Relaxed surfaces of Ca2Pd2Bi (Fdd2)

Miller indices refer to the conventional cell with roughly a = 10.4 Å, b = 15.9 Å, c = 5.8 Å. A slab's termination, or an adsorbate's site, needn't be the most stable one. Unless it was free, the lattice is the bulk crystal's, which may come from another functional.

A (010) slab (8 Bi, 16 Ca and 16 Pd atoms), relaxed in r2SCAN:
40
Lattice="5.5814 0 0 0 10.0051 0 0 0 32.1479" pbc="T T F"
Bi 5.063 0.282 7.53
Ca 2.331 1.9 8.415
Ca 5.261 6.911 8.55
Pd 1.112 4.445 9.74
Pd 5.27 1.802 9.777
Pd 3.967 9.285 9.779
Pd 2.489 6.698 9.856
Ca 1.292 9.263 10.914
Ca 4.064 4.281 10.972
Bi 1.412 2.539 11.775
Bi 4.217 7.554 11.867
Ca 4.098 0.847 12.593
Ca 1.286 5.833 12.607
Pd 5.359 3.306 13.88
Pd 2.57 8.31 13.939
Pd 1.172 0.834 13.954
Pd 3.922 5.824 13.992
Ca 2.643 3.305 15.194
Ca 5.433 8.331 15.219
Bi 2.686 0.018 16.082
Bi 5.476 4.985 16.066
Ca 2.643 6.677 16.929
Ca 5.434 1.698 16.954
Pd 3.963 4.168 18.194
Pd 5.36 6.697 18.209
Pd 1.131 9.183 18.156
Pd 2.568 1.697 18.268
Ca 4.077 9.175 19.541
Ca 1.307 4.156 19.554
Bi 1.427 7.454 20.281
Bi 4.202 2.464 20.373
Ca 1.273 0.722 21.176
Ca 4.083 5.744 21.234
Pd 5.279 8.31 22.292
Pd 3.903 0.557 22.408
Pd 2.48 3.201 22.371
Pd 1.177 5.723 22.369
Ca 2.47 8.096 23.598
Ca 5.122 3.103 23.733
Bi 2.272 4.72 24.618

A (151) slab (8 Bi, 16 Ca and 16 Pd atoms), relaxed in r2SCAN with the first 20 atoms held:
40
Lattice="5.7283 0 0 1.0695 14.8939 0 0 0 25.017" pbc="T T F"
Bi 2.622 5.585 10.313
Pd 5.7 1.841 10.375
Ca 5.354 13.901 10.749
Bi 2.477 12.035 11.013
Ca 5.404 10.278 11.201
Ca 2.779 2.478 11.449
Pd 1.233 7.649 11.526
Pd 4.097 7.604 11.463
Pd 2.546 14.696 11.712
Ca 5.549 4.813 11.902
Bi 5.632 1.597 13.115
Pd 4.05 12.747 13.177
Ca 2.634 9.913 13.551
Bi 5.487 8.047 13.816
Ca 2.685 6.29 14.004
Pd 1.378 3.616 14.265
Pd 4.242 3.661 14.329
Ca 1.13 13.384 14.252
Pd 5.555 10.708 14.515
Ca 2.83 0.825 14.704
Bi 5.394 9.688 7.472
Pd 2.528 5.936 7.681
Bi 4.3 1.212 8.013
Ca 1.378 3.248 8.052
Ca 2.468 14.305 8.551
Ca 5.447 6.667 8.695
Pd 1.062 11.622 8.801
Ca 2.547 8.991 8.909
Pd 4.028 11.638 8.874
Pd 4.239 3.81 9.02
Bi 3.905 12.321 15.947
Pd 1.306 8.922 16.103
Ca 5.618 5.731 16.186
Ca 5.697 2.145 16.673
Bi 2.819 3.979 16.744
Pd 5.491 14.395 16.733
Pd 2.618 6.717 16.822
Ca 4.157 9.11 16.834
Pd 2.421 14.451 16.787
Ca 1.104 11.697 17.257

A (130) slab (10 Bi, 20 Ca and 20 Pd atoms), relaxed in r2SCAN:
50
Lattice="5.5814 0 0 0 17.2792 0 0 0 27.043" pbc="T T F"
Ca 2.457 0.84 8
Bi 3.652 12.612 8.214
Pd 3.823 15.378 8.166
Pd 0.149 7.737 8.399
Bi 2.66 4.186 8.501
Ca 0.899 10.664 8.57
Ca 1.044 14.609 8.84
Pd 5.264 0.131 9.025
Ca 2.82 7.395 9.453
Pd 3.766 10.36 9.874
Ca 5.503 5.131 9.997
Pd 1.318 2.448 10.204
Pd 2.399 12.581 10.741
Bi 5.526 8.58 10.979
Ca 3.933 15.263 11.011
Bi 1.419 17.193 11.15
Ca 4.136 1.798 11.191
Pd 2.716 4.648 11.225
Ca 5.351 11.858 11.976
Pd 0.999 14.649 12.149
Pd 4.027 6.842 12.468
Ca 2.614 9.607 12.611
Pd 5.281 16.866 13.283
Ca 1.335 2.407 13.458
Bi 4.182 4.295 13.521
Bi 2.638 12.934 13.521
Ca 1.335 6.182 13.585
Pd 5.281 9.003 13.76
Ca 2.614 16.262 14.432
Pd 4.027 1.748 14.575
Pd 0.999 11.219 14.894
Ca 5.351 14.01 15.067
Pd 2.716 3.941 15.818
Ca 4.136 6.791 15.852
Bi 1.419 8.675 15.893
Ca 3.933 10.605 16.032
Bi 5.526 0.009 16.064
Pd 2.399 13.288 16.302
Pd 1.318 6.141 16.838
Ca 5.503 3.459 17.046
Pd 3.766 15.508 17.169
Ca 2.82 1.194 17.59
Pd 5.264 8.459 18.018
Ca 1.044 11.26 18.203
Bi 2.66 4.404 18.542
Ca 0.899 15.204 18.473
Pd 0.149 0.852 18.644
Bi 3.652 13.256 18.829
Pd 3.823 10.491 18.877
Ca 2.457 7.75 19.043
